Relaxed point defects in YSiBeN3 (Cc)

Each is one defect in a periodic cell, named by the atoms that it adds and removes. Nearby atoms may have rearranged, and its site needn't be the most stable one. Unless it was free, the lattice is the bulk crystal's, which may come from another functional.

N in place of one Si atom (Be12N37Si11Y12, charge -2, atomic moments summing to 0.7 μB), loosely relaxed in r2SCAN:
72
Lattice="-0.0027 0 -9.5867 5.4558 7.8363 -4.7677 5.4558 -7.8363 -4.7677" pbc="T T T"
Be 8.489 -0.654 -16.557
N 7.716 -3.384 -14.968
N 8.651 -0.712 -14.926
N 7.559 1.88 -14.867
N 5.816 -1.332 -14.519
N 5.772 4.119 -14.534
Si 7.502 -1.794 -14.285
Si 7.368 3.495 -14.21
Be 8.453 0.714 -14.126
N 7.755 -1.922 -12.554
N 8.725 0.757 -12.509
N 7.526 3.307 -12.47
Y 5.5 -6.485 -12.364
N 5.873 -4.042 -12.168
N 5.894 0.944 -12.213
Y 5.423 -1.331 -12.113
N 5.853 6.648 -12.086
Si 7.53 -3.537 -11.914
Si 7.431 1.678 -11.843
Be 3.191 1.98 -11.789
Be 2.961 -3.327 -11.707
Be 8.528 -0.693 -11.743
Y 5.248 3.737 -11.745
N 3.974 2.272 -10.438
N 7.731 -3.349 -10.191
N 3.21 -3.403 -10.097
N 8.662 -0.703 -10.119
N 7.431 1.945 -10.1
N 2.386 -0.661 -9.959
Y 5.427 -4.1 -9.766
N 5.869 -6.447 -9.716
N 5.777 -1.433 -9.741
Y 5.4 6.67 -9.72
Y 5.416 0.941 -9.635
N 5.909 4.443 -9.58
Si 7.488 -1.763 -9.487
Be 3.215 3.28 -9.478
Be 8.817 0.921 -9.414
Si 7.402 3.546 -9.397
Be 3.127 -1.986 -9.295
N 2.107 0.554 -9.257
N 2.48 0.569 -7.881
N 3.292 3.299 -7.824
N 3.233 -2.018 -7.685
N 7.697 -1.877 -7.748
N 8.736 0.789 -7.674
N 7.533 3.336 -7.657
N 5.83 -3.988 -7.36
Y 5.394 -1.38 -7.275
N 5.85 0.994 -7.285
Y 5.354 4.221 -7.307
Y 5.393 -6.474 -7.178
Si 7.496 -3.5 -7.118
Be 3.186 1.861 -7.086
N 5.846 6.641 -7.141
Si 2.094 -0.933 -7.044
Si 7.445 1.697 -7.036
Be 2.974 -3.408 -6.913
N 3.278 1.865 -5.43
N 3.219 -3.361 -5.289
N 2.311 -0.691 -5.323
N 4.94 -6.202 -4.975
Y 5.354 -4.006 -4.946
Y 5.386 1.072 -4.927
Y 5.351 6.427 -4.788
Si 2.072 0.923 -4.666
Be 3.145 3.33 -4.688
Be 3.006 -1.928 -4.514
N 3.217 3.368 -3.093
N 3.189 -1.875 -2.865
N 2.292 0.793 -2.899
Si 2.072 -0.765 -2.174

Y in place of one N atom (Be12N35Si12Y13, charge +2, atomic moments summing to 1.5 μB), loosely relaxed in r2SCAN:
72
Lattice="-0.0027 0 -9.5867 5.4558 7.8363 -4.7677 5.4558 -7.8363 -4.7677" pbc="T T T"
N 8.814 0.849 -17.157
Be 8.675 -0.687 -16.526
N 7.796 -3.357 -14.933
N 8.87 -0.736 -14.883
N 7.402 1.813 -14.877
Y 9.581 1.4 -14.638
N 5.945 -6.26 -14.507
N 5.713 3.936 -14.495
N 6.211 -0.89 -14.415
Si 7.721 -1.821 -14.217
Si 7.361 3.47 -14.222
Be 7.553 0.331 -14.024
N 8.653 0.742 -12.605
N 7.899 -1.906 -12.498
N 7.658 3.347 -12.502
Y 5.63 -6.188 -12.302
N 5.871 -3.8 -12.172
Y 5.507 -1.242 -12.115
N 5.842 1.242 -12.126
Y 5.362 3.919 -12.059
N 5.919 6.258 -12.123
Si 7.56 -3.468 -11.845
Be 3.068 -3.341 -11.779
Si 7.495 1.755 -11.828
Be 3.044 1.88 -11.805
Be 8.669 -0.684 -11.747
N 2.188 -0.778 -10.15
N 3.306 1.826 -10.197
N 3.186 -3.455 -10.145
N 7.762 -3.27 -10.122
N 8.828 -0.648 -10.095
N 7.747 1.869 -10.097
N 5.924 -1.185 -9.704
Y 5.429 1.2 -9.723
N 5.829 3.902 -9.717
Y 5.546 6.223 -9.738
Y 5.421 -3.637 -9.613
Si 7.61 -1.668 -9.456
Si 2.107 0.833 -9.52
Be 3.03 -1.964 -9.373
Be 3.104 3.245 -9.399
Si 7.51 3.465 -9.442
Be 8.627 0.76 -9.28
N 3.353 -1.901 -7.777
N 2.246 0.657 -7.79
N 3.218 3.272 -7.777
N 7.805 -1.833 -7.717
N 7.635 3.335 -7.7
N 5.763 1.195 -7.37
N 5.871 -3.855 -7.267
Y 5.494 -1.159 -7.266
Y 5.352 3.976 -7.32
N 5.855 6.313 -7.325
Y 5.452 -6.378 -7.127
Si 7.556 -3.45 -7.079
Si 2.081 -0.943 -7.112
Si 7.386 1.732 -7.076
Be 3.099 -3.323 -6.987
Be 3.047 1.857 -7.016
N 2.302 -0.77 -5.368
N 3.029 1.892 -5.399
N 3.269 -3.357 -5.343
Y 5.458 -3.902 -4.949
Y 5.141 1.33 -4.856
Y 5.427 6.301 -4.874
Si 1.878 0.81 -4.716
Be 3.082 -1.939 -4.556
Be 2.973 3.313 -4.598
N 2.145 0.708 -2.959
N 3.228 3.301 -2.995
N 3.314 -1.876 -2.938
Si 2.025 -0.925 -2.307

Y in place of one N atom (Be12N35Si12Y13, charge +4), loosely relaxed in r2SCAN:
72
Lattice="-0.0027 0 -9.5867 5.4558 7.8363 -4.7677 5.4558 -7.8363 -4.7677" pbc="T T T"
N 8.784 0.804 -17.138
Be 8.616 -0.738 -16.523
N 7.652 -3.358 -14.934
N 8.877 -0.79 -14.881
N 7.413 1.831 -14.874
Y 9.505 1.279 -14.642
N 5.96 -6.383 -14.498
N 5.744 3.956 -14.496
N 6.184 -0.809 -14.421
Si 7.65 -1.809 -14.221
Si 7.396 3.492 -14.227
Be 7.405 0.377 -13.958
N 8.644 0.719 -12.624
N 7.745 -1.921 -12.491
N 7.701 3.358 -12.515
Y 5.648 -6.366 -12.351
N 5.83 -4.058 -12.056
Y 5.472 -1.108 -12.113
N 5.872 1.269 -12.131
Y 5.395 3.958 -12.074
N 5.946 6.338 -12.141
Si 7.499 -3.515 -11.822
Be 3.13 -3.355 -11.794
Si 7.526 1.781 -11.826
Be 3.062 1.907 -11.815
Be 8.596 -0.72 -11.748
N 3.225 -3.456 -10.155
N 2.24 -0.789 -10.173
N 3.308 1.868 -10.21
N 7.695 -3.255 -10.108
N 8.823 -0.663 -10.099
N 7.795 1.883 -10.103
N 5.9 -1.152 -9.701
Y 5.43 1.288 -9.719
N 5.866 3.915 -9.729
Y 5.601 6.194 -9.737
Y 5.405 -3.482 -9.548
Si 2.176 0.809 -9.531
Be 3.052 -1.96 -9.383
Si 7.587 -1.65 -9.449
Be 3.054 3.275 -9.4
Si 7.551 3.481 -9.447
Be 8.613 0.741 -9.277
N 3.408 -1.911 -7.788
N 2.337 0.653 -7.807
N 3.228 3.322 -7.787
N 7.687 -1.863 -7.7
N 7.673 3.34 -7.71
N 5.747 1.28 -7.361
N 5.869 -4.161 -7.318
Y 5.371 3.986 -7.325
N 5.875 6.37 -7.344
Y 5.466 -0.998 -7.209
Y 5.471 -6.521 -7.068
Si 7.505 -3.514 -7.092
Si 2.139 -0.94 -7.125
Si 7.392 1.756 -7.077
Be 3.147 -3.327 -6.994
Be 3.062 1.897 -7.036
N 3.304 -3.338 -5.354
N 2.324 -0.752 -5.377
N 3.005 1.941 -5.416
Y 5.418 -3.994 -4.913
Y 5.453 6.304 -4.9
Y 5.107 1.48 -4.837
Si 1.932 0.82 -4.705
Be 3.126 -1.922 -4.569
Be 2.936 3.348 -4.591
N 3.356 -1.888 -2.956
N 2.202 0.706 -2.966
N 3.269 3.33 -3
Si 2.076 -0.935 -2.325

Y in place of one N atom (Be12N35Si12Y13, charge +6), loosely relaxed in r2SCAN:
72
Lattice="-0.0027 0 -9.5867 5.4558 7.8363 -4.7677 5.4558 -7.8363 -4.7677" pbc="T T T"
Be 8.54 -0.772 -16.608
N 8.635 -0.778 -14.993
N 7.679 1.88 -15.014
N 7.584 -3.432 -14.841
N 5.843 -6.371 -14.461
N 5.762 -1.283 -14.516
N 5.772 3.927 -14.51
Si 7.442 -1.77 -14.272
Si 7.48 3.492 -14.336
Be 8.499 0.674 -14.241
N 7.675 -1.885 -12.552
N 8.703 0.677 -12.627
N 7.823 3.343 -12.63
N 3.264 3.268 -12.347
Y 5.245 -6.368 -12.091
N 5.69 -3.935 -12.136
Y 5.373 -1.23 -12.089
N 5.872 1.257 -12.124
Si 7.328 -3.434 -11.987
Y 5.449 3.921 -12.043
N 5.948 6.232 -11.988
Si 7.581 1.76 -11.949
Be 3.103 -3.327 -11.832
Be 8.572 -0.733 -11.797
Be 3.292 1.811 -11.708
N 7.781 -3.471 -10.189
N 3.215 -3.3 -10.203
N 2.095 -0.804 -10.182
N 8.77 -0.767 -10.177
Si 1.891 0.867 -10.154
N 7.879 1.975 -10.225
N 3.358 1.693 -9.963
N 5.928 -1.331 -9.769
Y 5.671 1.151 -9.829
N 5.833 -6.352 -9.717
Y 5.35 -3.904 -9.73
N 5.748 3.903 -9.715
Y 5.268 6.472 -9.664
Si 7.437 3.545 -9.552
Si 7.595 -1.811 -9.522
Be 3.048 -1.867 -9.416
Be 8.627 0.693 -9.445
Be 3.017 3.213 -9.35
N 7.81 -2.021 -7.786
N 3.383 -1.659 -7.809
N 8.675 0.688 -7.798
N 7.714 3.332 -7.827
N 3.065 3.199 -7.686
Y 5.249 -6.324 -7.358
Y 3.456 0.923 -7.446
N 5.716 1.178 -7.373
Y 5.436 4.019 -7.374
N 5.783 6.307 -7.38
N 5.71 -3.907 -7.29
Y 5.629 -1.363 -7.335
Be 3.406 -3.398 -7.215
Si 7.477 1.728 -7.143
Si 7.471 -3.554 -6.991
Si 2.107 -1.646 -6.663
Be 2.995 3.056 -6.133
N 2.966 -3.056 -5.606
N 2.314 -0.545 -5.362
N 3.327 1.876 -5.192
Y 5.26 -3.886 -4.886
Y 5.528 1.189 -4.845
Y 5.403 6.306 -4.839
Be 3.165 -1.738 -4.58
Si 1.981 0.957 -4.577
Be 3.232 3.325 -4.307
N 3.257 -1.876 -3.006
N 2.129 0.728 -2.759
Si 1.949 -1.012 -2.342

Y in place of one N atom (Be12N35Si12Y13, charge +3, atomic moments summing to 0.7 μB), loosely relaxed in r2SCAN:
72
Lattice="-0.0027 0 -9.5867 5.4558 7.8363 -4.7677 5.4558 -7.8363 -4.7677" pbc="T T T"
N 8.804 0.834 -17.145
Be 8.645 -0.703 -16.516
N 7.735 -3.359 -14.921
N 8.863 -0.754 -14.874
N 7.393 1.818 -14.883
Y 9.547 1.383 -14.618
N 5.949 -6.342 -14.507
N 5.721 3.948 -14.501
N 6.192 -0.86 -14.418
Si 7.689 -1.82 -14.21
Si 7.368 3.478 -14.232
Be 7.496 0.331 -14.038
N 8.651 0.729 -12.619
N 7.802 -1.92 -12.485
N 7.681 3.344 -12.517
Y 5.649 -6.301 -12.332
N 5.84 -3.972 -12.075
Y 5.495 -1.153 -12.115
N 5.848 1.255 -12.122
Y 5.376 3.953 -12.066
N 5.942 6.295 -12.142
Si 7.521 -3.503 -11.818
Be 3.102 -3.352 -11.791
Si 7.507 1.76 -11.832
Be 3.054 1.892 -11.812
Be 8.629 -0.705 -11.749
N 3.206 -3.469 -10.154
N 2.22 -0.79 -10.169
N 3.305 1.846 -10.204
N 7.722 -3.259 -10.103
N 8.824 -0.654 -10.099
N 7.767 1.874 -10.105
N 5.918 -1.15 -9.698
Y 5.429 1.256 -9.71
N 5.849 3.913 -9.731
Y 5.566 6.236 -9.749
Y 5.413 -3.512 -9.539
Si 2.144 0.813 -9.53
Be 3.038 -1.971 -9.385
Si 7.6 -1.653 -9.447
Be 3.083 3.257 -9.393
Si 7.528 3.472 -9.45
Be 8.624 0.754 -9.282
N 3.39 -1.919 -7.792
N 2.303 0.646 -7.805
N 3.223 3.297 -7.776
N 7.75 -1.841 -7.702
N 7.648 3.338 -7.709
N 5.751 1.232 -7.363
N 5.861 -3.977 -7.261
Y 5.361 3.996 -7.337
N 5.867 6.337 -7.342
Y 5.483 -1.066 -7.225
Y 5.478 -6.444 -7.118
Si 7.531 -3.473 -7.072
Si 2.122 -0.951 -7.125
Si 7.384 1.744 -7.08
Be 3.129 -3.334 -6.995
Be 3.057 1.875 -7.027
N 3.291 -3.356 -5.353
N 2.334 -0.77 -5.381
N 3.007 1.916 -5.411
Y 5.441 -3.957 -4.926
Y 5.441 6.321 -4.892
Y 5.119 1.409 -4.838
Si 1.893 0.804 -4.725
Be 3.111 -1.938 -4.567
Be 2.937 3.325 -4.588
N 2.175 0.704 -2.972
N 3.242 3.318 -2.992
N 3.342 -1.885 -2.949
Si 2.053 -0.933 -2.324

Y in place of one N atom (Be12N35Si12Y13, charge +1, atomic moments summing to 2.2 μB), loosely relaxed in r2SCAN:
72
Lattice="-0.0027 0 -9.5867 5.4558 7.8363 -4.7677 5.4558 -7.8363 -4.7677" pbc="T T T"
N 8.798 0.827 -17.188
Be 8.669 -0.691 -16.534
N 7.792 -3.357 -14.928
N 8.844 -0.74 -14.892
N 7.439 1.814 -14.881
Y 9.664 1.372 -14.652
N 5.953 -6.27 -14.534
N 5.721 3.907 -14.505
N 6.196 -0.891 -14.418
Si 7.701 -1.817 -14.216
Si 7.376 3.459 -14.222
Be 7.613 0.346 -14.039
N 8.634 0.731 -12.6
N 7.894 -1.909 -12.499
N 7.666 3.347 -12.5
Y 5.579 -6.173 -12.33
N 5.864 -3.783 -12.179
Y 5.505 -1.231 -12.125
N 5.827 1.245 -12.109
Y 5.373 3.938 -12.057
N 5.93 6.22 -12.15
Si 7.553 -3.468 -11.844
Be 3.072 -3.335 -11.775
Si 7.486 1.752 -11.834
Be 3.047 1.878 -11.796
Be 8.658 -0.686 -11.747
N 3.309 1.831 -10.183
N 3.187 -3.439 -10.14
N 7.756 -3.279 -10.12
N 2.199 -0.775 -10.139
N 8.822 -0.663 -10.1
N 7.753 1.872 -10.104
N 5.924 -1.18 -9.709
Y 5.434 1.22 -9.71
N 5.836 3.898 -9.713
Y 5.531 6.278 -9.73
Y 5.422 -3.64 -9.614
Si 7.604 -1.676 -9.457
Si 2.101 0.837 -9.515
Be 3.033 -1.957 -9.359
Be 3.098 3.246 -9.388
Si 7.515 3.466 -9.441
Be 8.616 0.746 -9.294
N 3.351 -1.887 -7.764
N 2.228 0.667 -7.784
N 3.216 3.273 -7.767
N 7.803 -1.839 -7.72
N 7.661 3.329 -7.701
N 5.775 1.193 -7.367
N 5.863 -3.837 -7.268
Y 5.495 -1.153 -7.268
Y 5.368 3.978 -7.335
N 5.871 6.284 -7.296
Y 5.435 -6.413 -7.154
Si 7.55 -3.45 -7.076
Si 2.065 -0.932 -7.106
Si 7.401 1.728 -7.07
Be 3.094 -3.312 -6.984
Be 3.02 1.861 -6.997
N 2.275 -0.766 -5.36
N 3.043 1.88 -5.382
N 3.269 -3.351 -5.342
Y 5.46 -3.913 -4.962
Y 5.167 1.352 -4.855
Y 5.437 6.282 -4.883
Si 1.836 0.829 -4.708
Be 3.071 -1.929 -4.556
Be 2.97 3.302 -4.59
N 3.224 3.304 -2.985
N 3.315 -1.874 -2.938
N 2.168 0.704 -2.949
Si 2.031 -0.919 -2.297

Y in place of one N atom (Be12N35Si12Y13, charge +5, atomic moments summing to 0.6 μB), loosely relaxed in r2SCAN:
72
Lattice="-0.0027 0 -9.5867 5.4558 7.8363 -4.7677 5.4558 -7.8363 -4.7677" pbc="T T T"
Be 8.483 -0.762 -16.575
N 8.605 -0.791 -14.957
N 7.628 1.856 -15.038
N 7.557 -3.442 -14.782
N 5.71 -6.367 -14.517
N 5.742 -1.308 -14.484
Si 7.384 3.459 -14.4
Si 7.423 -1.792 -14.208
Be 8.474 0.678 -14.239
N 7.692 3.359 -12.68
N 8.731 0.69 -12.638
N 7.644 -1.906 -12.482
Y 5.319 -6.398 -12.119
N 5.834 -4.051 -12.079
Y 5.388 -1.261 -12.055
N 5.892 1.203 -12.133
Y 5.316 3.9 -12.079
Si 7.574 1.754 -11.98
N 5.928 6.174 -12.007
Be 3.061 -3.33 -11.885
Si 7.476 -3.503 -11.845
Be 8.545 -0.726 -11.786
Be 3.049 1.801 -11.627
N 3.121 -3.323 -10.263
N 7.897 1.939 -10.266
N 2.067 -0.762 -10.199
N 8.755 -0.771 -10.156
N 7.825 -3.444 -10.087
N 3.287 1.733 -9.89
N 5.854 -6.454 -9.758
Y 5.294 -3.942 -9.754
N 5.9 -1.37 -9.761
Y 5.613 1.165 -9.839
N 5.787 3.806 -9.835
Si 1.835 0.844 -9.656
Y 5.289 6.657 -9.741
Si 7.489 3.501 -9.646
Be 2.998 -1.881 -9.471
Si 7.573 -1.799 -9.469
Be 8.666 0.7 -9.443
Be 3.112 3.291 -9.277
N 3.371 -1.76 -7.9
N 7.781 3.294 -7.907
N 8.703 0.668 -7.785
N 7.729 -1.998 -7.723
N 3.405 3.402 -7.576
Y 5.608 4.158 -7.601
N 5.755 1.137 -7.406
N 5.792 6.424 -7.437
Y 5.335 -6.415 -7.318
N 5.622 -3.922 -7.265
Be 3.44 -3.444 -7.264
Y 5.537 -1.342 -7.349
Y 3.451 1.141 -7.321
Si 7.473 1.695 -7.181
Si 7.383 -3.529 -6.93
Si 2.121 -1.673 -6.755
Be 3.864 3.417 -5.825
N 2.988 -3.068 -5.644
N 2.433 -0.524 -5.505
N 3.345 1.967 -5.181
N 5.61 3.862 -5.125
Y 5.367 6.292 -4.902
Y 5.245 -3.92 -4.836
Y 5.501 1.097 -4.815
Si 2.05 0.933 -4.654
Be 3.213 -1.735 -4.632
Be 2.797 3.218 -4.25
N 3.24 -1.883 -3.034
N 2.198 0.71 -2.921
N 3.108 3.246 -2.723
Si 1.981 -0.919 -2.363

Y in place of one Be atom (Be11N36Si12Y13, charge +1), loosely relaxed in r2SCAN:
72
Lattice="-0.0027 0 -9.5867 5.4558 7.8363 -4.7677 5.4558 -7.8363 -4.7677" pbc="T T T"
N 8.81 0.87 -17.112
Be 8.539 -0.627 -16.483
N 7.796 -3.345 -14.927
N 8.648 -0.64 -14.835
N 7.458 1.891 -14.847
N 5.849 -6.46 -14.512
N 5.816 -1.467 -14.499
N 5.776 4.257 -14.544
Si 7.336 3.53 -14.269
Si 7.54 -1.776 -14.232
Be 8.402 0.779 -14.044
N 7.741 -1.908 -12.505
N 7.415 3.36 -12.533
N 8.668 0.885 -12.351
N 5.718 0.882 -12.231
N 5.882 -4.033 -12.12
Y 5.383 -1.381 -12.087
N 5.855 6.598 -12.095
Y 5.566 -6.421 -11.97
Y 5.327 4.259 -12.017
Si 7.183 1.74 -11.927
Si 7.548 -3.521 -11.841
Be 2.944 -3.396 -11.783
Be 8.529 -0.687 -11.756
Be 3.245 1.885 -11.808
N 3.212 -3.432 -10.167
N 8.772 -0.848 -10.157
N 2.341 -0.716 -10.167
N 3.299 1.894 -10.169
N 7.025 2.058 -10.217
N 7.739 -3.405 -10.112
N 5.958 -6.452 -9.697
Y 5.423 -3.94 -9.717
N 5.854 -1.437 -9.697
Y 8.979 1.235 -9.661
N 5.732 4.449 -9.653
Y 5.405 6.661 -9.681
Y 5.259 0.883 -9.622
Si 2.099 0.891 -9.506
Si 7.206 3.602 -9.454
Be 3.068 -1.982 -9.396
Si 7.568 -1.809 -9.445
Be 3.181 3.325 -9.392
N 3.231 -1.982 -7.766
N 2.34 0.72 -7.783
N 3.308 3.332 -7.764
N 7.807 -1.883 -7.708
N 7.427 3.305 -7.722
Y 5.582 -6.398 -7.412
N 5.917 -4.002 -7.332
Y 5.431 -1.419 -7.282
N 5.865 0.876 -7.319
Y 5.306 4.283 -7.292
N 5.841 6.653 -7.31
Si 7.594 -3.505 -7.069
Si 2.103 -0.877 -7.102
Be 2.953 -3.41 -6.985
Si 7.386 1.69 -7.016
Be 3.196 1.897 -7.01
N 2.367 -0.744 -5.377
N 3.351 1.875 -5.389
N 3.214 -3.548 -5.35
Y 5.502 -3.891 -4.912
Y 5.351 0.938 -4.937
Y 5.499 6.491 -4.892
Si 2.18 0.86 -4.707
Be 3.066 -2.019 -4.607
Be 3.2 3.301 -4.604
N 3.199 -1.988 -2.986
N 2.374 0.717 -2.982
N 3.343 3.331 -2.974
Si 2.094 -0.863 -2.318

Y in place of one Si atom (Be12N36Si11Y13, charge -1), loosely relaxed in r2SCAN:
72
Lattice="-0.0027 0 -9.5867 5.4558 7.8363 -4.7677 5.4558 -7.8363 -4.7677" pbc="T T T"
Be 8.645 -0.707 -16.589
N 7.819 -3.33 -14.964
N 8.776 -0.723 -14.957
N 7.778 1.842 -14.935
N 5.898 -1.231 -14.55
N 5.831 3.767 -14.495
Si 7.569 -1.724 -14.298
Be 8.622 0.685 -14.167
Si 7.537 3.418 -14.243
N 7.815 -1.887 -12.579
N 8.801 0.711 -12.55
N 7.771 3.317 -12.516
N 5.957 1.148 -12.185
N 5.83 -3.792 -12.109
Y 5.456 -1.23 -12.14
Y 5.235 -6.131 -11.953
Y 5.326 3.684 -11.967
N 5.801 6.047 -12.037
Si 7.545 -3.469 -11.922
Si 7.588 1.702 -11.876
Be 3.098 1.906 -11.882
Be 8.711 -0.733 -11.781
Be 3.073 -3.285 -11.745
N 3.722 2.053 -10.412
N 7.847 -3.296 -10.207
N 8.841 -0.694 -10.153
N 3.268 -3.36 -10.115
N 1.963 -0.953 -10.128
N 7.742 1.89 -10.149
N 5.921 -1.254 -9.765
Y 5.467 -3.768 -9.683
Y 5.6 1.147 -9.71
Y 5.328 6.174 -9.655
N 5.837 -6.097 -9.638
Y 1.921 1.127 -9.565
N 5.82 3.869 -9.615
Si 7.618 -1.677 -9.509
Be 3.35 3.362 -9.492
Be 8.98 0.877 -9.449
Si 7.516 3.459 -9.442
Be 2.94 -1.936 -9.319
N 7.777 -1.853 -7.777
N 8.787 0.72 -7.753
N 3.166 3.188 -7.833
N 3.205 -1.754 -7.698
N 7.775 3.309 -7.711
N 1.807 0.733 -7.442
Y 5.29 -6.138 -7.31
N 5.812 -3.759 -7.299
Y 5.436 -1.234 -7.317
N 5.898 1.18 -7.316
Y 5.386 3.811 -7.275
N 5.773 6.125 -7.347
Si 7.527 -3.428 -7.1
Si 7.567 1.683 -7.081
Be 2.994 -3.235 -6.976
Si 1.839 -0.918 -6.987
Be 2.882 1.829 -6.89
N 3.158 -3.258 -5.35
N 3.257 1.772 -5.299
N 1.978 -0.742 -5.213
N 5.242 -6.062 -4.936
Y 5.319 -3.794 -4.892
Y 5.469 1.21 -4.93
Y 5.345 6.1 -4.813
Be 3.068 3.279 -4.661
Si 1.903 0.911 -4.622
Be 2.925 -1.875 -4.516
N 3.159 3.329 -3.073
N 3.249 -1.824 -2.92
N 2.009 0.723 -2.817
Si 1.878 -0.983 -2.261

Be in place of one N atom (Be13N35Si12Y12, charge +1), loosely relaxed in r2SCAN:
72
Lattice="-0.0027 0 -9.5867 5.4558 7.8363 -4.7677 5.4558 -7.8363 -4.7677" pbc="T T T"
Be 8.32 -0.491 -16.578
N 8.679 -0.654 -14.967
N 7.67 -3.289 -14.919
N 7.437 1.81 -14.782
N 5.738 -6.624 -14.586
N 5.801 -1.157 -14.485
N 5.81 4.019 -14.456
Si 7.47 -1.682 -14.265
Si 7.438 3.443 -14.183
Be 8.438 0.704 -14.107
N 7.677 -1.864 -12.521
N 8.744 0.729 -12.497
N 7.671 3.31 -12.441
Y 5.541 -6.429 -12.064
N 5.856 -4.059 -12.112
N 5.887 6.392 -12.09
Y 5.414 -1.264 -12.042
N 5.859 1.211 -11.982
Y 5.414 4.032 -12.035
Si 7.51 -3.487 -11.856
Be 3.097 -3.461 -11.752
Be 8.602 -0.733 -11.756
Si 7.537 1.699 -11.773
Be 3.037 1.94 -11.783
N 2.281 -0.79 -10.172
N 3.167 1.897 -10.162
N 3.25 -3.468 -10.122
N 7.658 -3.267 -10.116
N 8.875 -0.763 -10.13
N 7.837 1.831 -10.01
N 5.826 -6.504 -9.713
Y 5.442 -4.021 -9.67
N 5.877 -1.079 -9.708
Be 9.466 0.726 -9.669
Y 5.371 1.258 -9.711
N 5.863 3.963 -9.696
Y 5.388 6.506 -9.734
Si 7.54 -1.639 -9.465
Si 2.028 0.802 -9.516
Si 7.508 3.486 -9.455
Be 3.102 -1.984 -9.386
Be 3.032 3.337 -9.379
Be 8.347 1.575 -8.378
N 3.299 -1.919 -7.762
N 2.262 0.707 -7.787
N 3.276 3.385 -7.772
N 7.659 -1.814 -7.726
N 7.696 3.096 -7.7
Y 5.471 -6.486 -7.385
N 5.866 6.419 -7.369
N 5.878 -4.079 -7.322
Y 5.382 -1.121 -7.27
Y 5.373 4.014 -7.324
N 5.302 1.388 -7.158
Si 7.51 -3.444 -7.073
Si 2.084 -0.902 -7.1
Be 3.101 -3.341 -6.967
Be 3.384 1.861 -7.028
Si 7.005 1.569 -6.848
N 2.293 -0.733 -5.365
N 3.175 1.954 -5.365
N 3.285 -3.371 -5.333
Y 5.418 -4.034 -4.931
Y 5.503 6.316 -4.887
Si 2.056 0.87 -4.723
Be 3.114 -1.933 -4.579
Y 5.177 1.235 -4.645
Be 3.041 3.371 -4.591
N 2.329 0.679 -2.99
N 3.276 3.378 -2.964
N 3.261 -2.007 -2.947
Si 2.075 -0.938 -2.326

Be in place of one N atom (Be13N35Si12Y12, charge +3), loosely relaxed in r2SCAN:
72
Lattice="-0.0027 0 -9.5867 5.4558 7.8363 -4.7677 5.4558 -7.8363 -4.7677" pbc="T T T"
Be 9.381 -1.234 -16.588
N 8.7 -0.679 -15.106
N 7.786 -3.318 -14.94
N 7.865 1.94 -14.95
N 5.883 -1.242 -14.541
N 5.828 3.796 -14.5
Si 7.543 -1.729 -14.283
Si 7.551 3.492 -14.257
Be 8.668 0.75 -14.203
N 7.839 -1.852 -12.578
N 8.805 0.733 -12.578
N 7.747 3.329 -12.527
N 5.88 -3.832 -12.122
Y 5.444 -1.213 -12.134
N 5.9 1.206 -12.099
Y 5.368 3.736 -12.079
N 5.508 6.337 -12.071
Y 5.271 -6.152 -11.979
Si 7.594 -3.435 -11.875
Si 7.582 1.719 -11.874
Be 3.048 -3.2 -11.787
Be 8.666 -0.684 -11.785
Be 2.908 1.865 -11.746
N 3.201 -3.221 -10.158
N 7.845 -3.263 -10.142
N 1.928 -0.703 -10.126
N 8.822 -0.653 -10.137
N 3.116 1.787 -10.12
N 7.851 1.892 -10.144
Y 5.433 -3.742 -9.762
N 5.828 -6.11 -9.736
N 5.889 -1.246 -9.723
Be 9.133 0.904 -9.717
Y 5.513 1.154 -9.707
N 5.845 3.836 -9.713
Si 7.591 -1.644 -9.496
Si 1.764 0.905 -9.481
Si 7.558 3.481 -9.506
Y 5.299 6.208 -9.514
Be 2.855 -1.827 -9.38
Be 3.055 3.249 -9.386
N 2.983 -1.783 -7.753
N 3.257 3.273 -7.758
N 7.8 3.362 -7.771
N 7.891 -1.763 -7.737
N 1.87 0.774 -7.714
Y 5.347 -6.09 -7.414
N 5.823 -3.711 -7.334
Y 5.193 -1.374 -7.319
N 6.259 0.812 -7.301
Y 5.444 3.849 -7.29
N 5.831 6.106 -7.31
Si 7.535 -3.414 -7.078
Si 1.727 -0.845 -7.058
Si 7.768 1.769 -7.111
Be 2.939 -3.24 -6.988
Be 2.904 1.875 -6.968
Be 7.619 -0.342 -6.906
N 3.219 -3.226 -5.384
N 3.268 1.766 -5.364
N 1.913 -0.726 -5.319
Y 5.509 1.205 -4.957
Y 5.32 6.149 -4.978
N 5.507 -6.304 -4.915
Y 5.374 -3.825 -4.876
Si 1.912 0.92 -4.689
Be 2.935 -1.827 -4.574
Be 3.079 3.264 -4.62
N 3.243 -1.752 -2.961
N 3.17 3.292 -2.977
N 1.971 0.736 -2.938
Si 1.908 -0.883 -2.287
